Relaxed crystal structures

La11V12O36 (P1), relaxed in r2SCAN+U:
{"group": "P1", "cell": {"a": 7.846, "b": 9.544, "c": 10.988, "alpha": 73.77, "beta": 90.43, "gamma": 65.93}, "sites": [["La", "1a", 0, 0, 0], ["La", "1a", 0.0145, 0.987, 0.5165], ["La", "1a", 0.1577, 0.6688, 0.336], ["La", "1a", 0.3232, 0.3419, 0.6681], ["La", "1a", 0.3514, 0.328, 0.1791], ["La", "1a", 0.4929, 0.9961, 0.0047], ["La", "1a", 0.51, 0.99, 0.5182], ["La", "1a", 0.6641, 0.6681, 0.3332], ["La", "1a", 0.6892, 0.6513, 0.8475], ["La", "1a", 0.8295, 0.335, 0.6707], ["La", "1a", 0.8472, 0.321, 0.1816], ["V", "1a", 0.0867, 0.3301, 0.4233], ["V", "1a", 0.0962, 0.3304, 0.9228], ["V", "1a", 0.256, 0.9945, 0.2599], ["V", "1a", 0.2573, 0.9824, 0.7596], ["V", "1a", 0.4183, 0.6624, 0.5973], ["V", "1a", 0.42, 0.6592, 0.0887], ["V", "1a", 0.5842, 0.3316, 0.9248], ["V", "1a", 0.5874, 0.3286, 0.4277], ["V", "1a", 0.7536, 0.995, 0.2596], ["V", "1a", 0.7589, 0.9898, 0.7623], ["V", "1a", 0.9204, 0.6632, 0.5955], ["V", "1a", 0.9279, 0.6648, 0.0838], ["O", "1a", -0.0096, 1.0157, 0.2841], ["O", "1a", -0.0062, 0.5032, 0.7649], ["O", "1a", 0.1699, 0.1374, 0.0802], ["O", "1a", 0.1848, 0.6444, 0.5674], ["O", "1a", 0.1952, 0.1858, 0.3177], ["O", "1a", 0.1955, 0.6153, 0.1139], ["O", "1a", 0.1954, 0.1792, 0.8187], ["O", "1a", 0.2173, 0.1394, 0.5853], ["O", "1a", 0.2997, 0.8679, 0.9396], ["O", "1a", 0.3138, 0.8224, 0.6941], ["O", "1a", 0.307, 0.3794, 0.4168], ["O", "1a", 0.3236, 0.8033, 0.1999], ["O", "1a", 0.3271, 0.3271, 0.9432], ["O", "1a", 0.3359, 0.8526, 0.4391], ["O", "1a", 0.5182, 0.4656, 0.7455], ["O", "1a", 0.5201, 0.9722, 0.2356], ["O", "1a", 0.5281, 0.9492, 0.7743], ["O", "1a", 0.5433, 0.5142, 0.4899], ["O", "1a", 0.5404, 0.5081, 0.9932], ["O", "1a", 0.5535, 0.4679, 0.2502], ["O", "1a", 0.6225, 0.1874, 0.6056], ["O", "1a", 0.6265, 0.1469, 0.3626], ["O", "1a", 0.6522, 0.7025, 0.0847], ["O", "1a", 0.6605, 0.1349, 0.8689], ["O", "1a", 0.6553, 0.6827, 0.6154], ["O", "1a", 0.6684, 0.185, 0.1045], ["O", "1a", 0.8375, 0.8064, 0.4151], ["O", "1a", 0.8407, 0.858, 0.6487], ["O", "1a", 0.8563, 0.3085, 0.9092], ["O", "1a", 0.8687, 0.2772, 0.4351], ["O", "1a", 0.8703, 0.8027, 0.9258], ["O", "1a", 0.8814, 0.8416, 0.1567], ["O", "1a", 0.9596, 0.5215, 0.2591], ["O", "1a", 0.9797, 0.472, 0.0271], ["O", "1a", 0.9816, 0.04, 0.7484], ["O", "1a", 0.978, 0.4787, 0.5245]]}
